Relaxed surfaces of Al3GaAs4 (I-42m)

Miller indices refer to the conventional cell with roughly a = 5.7 Å, c = 11.3 Å. A slab's termination, or an adsorbate's site, needn't be the most stable one. Unless it was free, the lattice is the bulk crystal's, which may come from another functional.

A (102) slab with H added as an adsorbate (12 Al, 16 As, 4 Ga and 1 H atoms, net moment 1 μB), relaxed in RPBE with the first 16 atoms held:
33
Lattice="5.7797 0 0 0 16.3469 0 0 0 20.0887" pbc="T T F"
As 4.356 0.008 5.492
As 4.35 4.09 5.483
As 4.349 8.169 5.493
As 4.351 12.255 5.487
Al 3.19 2.051 6.249
Al 3.187 6.129 6.244
Ga 3.164 14.305 6.23
Al 3.193 10.21 6.251
Al 5.615 8.172 7.643
Al 5.613 12.257 7.645
Al 5.615 0.003 7.65
Ga 5.62 4.088 7.658
As 1.306 2.035 7.831
As 1.31 6.141 7.833
As 1.287 10.215 7.803
As 1.284 14.303 7.844
As 4.177 0.007 9.746
As 4.155 12.281 9.733
As 4.186 4.105 9.789
As 4.278 8.129 9.786
Al 2.732 2.067 9.94
Ga 2.805 10.137 9.875
Al 2.709 14.323 9.934
Al 2.694 6.15 9.965
Al 0.253 12.401 11.297
Ga 0.276 0.035 11.355
Al 0.314 4.1 11.355
As 1.175 10.175 11.74
Al 5.638 7.947 11.923
As 1.476 2.048 12.1
As 1.498 6.081 12.129
As 1.479 14.338 12.123
H 4.692 8.151 13.199

A (102) slab with H added as an adsorbate (12 Al, 16 As, 4 Ga and 1 H atoms, net moment 0.3 μB), relaxed in RPBE with the first 16 atoms held:
33
Lattice="5.7797 0 0 0 16.3469 0 0 0 20.0887" pbc="T T F"
As 4.356 0.008 5.492
As 4.35 4.09 5.483
As 4.349 8.169 5.493
As 4.351 12.255 5.487
Al 3.19 2.051 6.249
Al 3.187 6.129 6.244
Ga 3.164 14.305 6.23
Al 3.193 10.21 6.251
Al 5.615 8.172 7.643
Al 5.613 12.257 7.645
Al 5.615 0.003 7.65
Ga 5.62 4.088 7.658
As 1.306 2.035 7.831
As 1.31 6.141 7.833
As 1.287 10.215 7.803
As 1.284 14.303 7.844
As 4.192 0.007 9.757
As 4.205 4.083 9.8
As 4.189 8.122 9.755
Ga 2.794 10.21 9.828
As 4.181 12.304 9.752
Al 2.69 14.344 9.944
Al 2.717 2.051 9.952
Al 2.693 6.084 9.951
Ga 0.33 0.052 11.314
Al 0.369 4.05 11.301
Al 0.285 7.909 11.288
Al 0.27 12.506 11.296
As 1.139 10.21 11.788
As 1.499 2.046 12.146
As 1.526 6.053 12.184
As 1.512 14.375 12.173
H 2.09 10.21 12.976

A (102) slab with H added as an adsorbate (12 Al, 16 As, 4 Ga and 1 H atoms, net moment 0.3 μB), relaxed in RPBE with the first 16 atoms held:
33
Lattice="5.7797 0 0 0 16.3469 0 0 0 20.0887" pbc="T T F"
As 4.356 0.008 5.492
As 4.35 4.09 5.483
As 4.349 8.169 5.493
As 4.351 12.255 5.487
Al 3.19 2.051 6.249
Al 3.187 6.129 6.244
Ga 3.164 14.305 6.23
Al 3.193 10.21 6.251
Al 5.615 8.172 7.643
Al 5.613 12.257 7.645
Al 5.615 0.003 7.65
Ga 5.62 4.088 7.658
As 1.306 2.035 7.831
As 1.31 6.141 7.833
As 1.287 10.215 7.803
As 1.284 14.303 7.844
As 4.159 0.037 9.744
As 4.196 4.091 9.802
As 4.206 8.152 9.761
As 4.185 12.227 9.757
Al 2.785 14.291 9.848
Al 2.693 2.087 9.935
Ga 2.697 10.176 9.937
Al 2.714 6.122 9.955
Al 0.335 12.017 11.224
Al 0.38 4.159 11.275
Al 0.292 8.145 11.36
Ga 0.102 0.265 11.476
As 1.158 14.314 11.787
As 1.484 6.163 12.138
As 1.501 2.126 12.151
As 1.498 10.13 12.183
H 2.089 14.27 12.996

A (102) slab with H added as an adsorbate (12 Al, 16 As, 4 Ga and 1 H atoms, net moment 1 μB), relaxed in RPBE with the first 16 atoms held:
33
Lattice="5.7797 0 0 0 16.3469 0 0 0 20.0887" pbc="T T F"
As 4.356 0.008 5.492
As 4.35 4.09 5.483
As 4.349 8.169 5.493
As 4.351 12.255 5.487
Al 3.19 2.051 6.249
Al 3.187 6.129 6.244
Ga 3.164 14.305 6.23
Al 3.193 10.21 6.251
Al 5.615 8.172 7.643
Al 5.613 12.257 7.645
Al 5.615 0.003 7.65
Ga 5.62 4.088 7.658
As 1.306 2.035 7.831
As 1.31 6.141 7.833
As 1.287 10.215 7.803
As 1.284 14.303 7.844
As 4.147 4.101 9.768
As 4.2 8.166 9.756
As 4.204 12.284 9.764
As 4.253 16.319 9.779
Al 2.792 1.982 9.885
Al 2.713 6.149 9.94
Ga 2.74 10.236 9.924
Al 2.699 14.32 9.952
Al 0.26 4.218 11.314
Al 0.299 8.195 11.338
Al 0.315 12.245 11.353
As 1.171 1.989 11.755
Ga 5.608 16.063 11.923
As 1.475 6.168 12.125
As 1.475 10.201 12.101
As 1.501 14.233 12.126
H 4.677 16.285 13.178

A (102) slab with H added as an adsorbate (12 Al, 16 As, 4 Ga and 1 H atoms, net moment 1 μB), relaxed in RPBE with the first 16 atoms held:
33
Lattice="5.7797 0 0 0 16.3469 0 0 0 20.0887" pbc="T T F"
As 4.356 0.008 5.492
As 4.35 4.09 5.483
As 4.349 8.169 5.493
As 4.351 12.255 5.487
Al 3.19 2.051 6.249
Al 3.187 6.129 6.244
Ga 3.164 14.305 6.23
Al 3.193 10.21 6.251
Al 5.615 8.172 7.643
Al 5.613 12.257 7.645
Al 5.615 0.003 7.65
Ga 5.62 4.088 7.658
As 1.306 2.035 7.831
As 1.31 6.141 7.833
As 1.287 10.215 7.803
As 1.284 14.303 7.844
As 4.141 0.02 9.728
As 4.21 8.143 9.74
As 4.187 4.07 9.79
As 4.226 12.257 9.773
Al 2.669 2.043 9.937
Al 2.737 6.115 9.938
Ga 2.753 10.195 9.917
Al 2.732 14.295 9.939
Al 0.33 4.152 11.329
Al 0.315 8.125 11.309
Al 0.348 12.083 11.334
Ga 5.456 0.51 11.844
H 0.49 15.039 12.043
As 1.515 2.185 12.15
As 1.495 6.147 12.102
As 1.51 10.097 12.107
As 1.664 13.975 12.187

A (102) slab (12 Al, 16 As and 4 Ga atoms), relaxed in RPBE with the first 16 atoms held:
32
Lattice="5.7797 0 0 0 16.3469 0 0 0 20.0887" pbc="T T F"
As 4.356 0.008 5.492
As 4.35 4.09 5.483
As 4.349 8.169 5.493
As 4.351 12.255 5.487
Al 3.19 2.051 6.249
Al 3.187 6.129 6.244
Ga 3.164 14.305 6.23
Al 3.193 10.21 6.251
Al 5.615 8.172 7.643
Al 5.613 12.257 7.645
Al 5.615 0.003 7.65
Ga 5.62 4.088 7.658
As 1.306 2.035 7.831
As 1.31 6.141 7.833
As 1.287 10.215 7.803
As 1.284 14.303 7.844
As 4.173 0.002 9.745
As 4.177 4.09 9.786
As 4.199 8.163 9.755
As 4.195 12.269 9.757
Al 2.724 2.048 9.944
Al 2.725 6.134 9.946
Ga 2.729 10.216 9.93
Al 2.725 14.301 9.938
Al 0.302 4.094 11.337
Al 0.297 8.175 11.345
Al 0.299 12.254 11.339
Ga 0.274 0 11.357
As 1.46 2.05 12.102
As 1.458 6.136 12.096
As 1.458 10.215 12.105
As 1.465 14.296 12.096
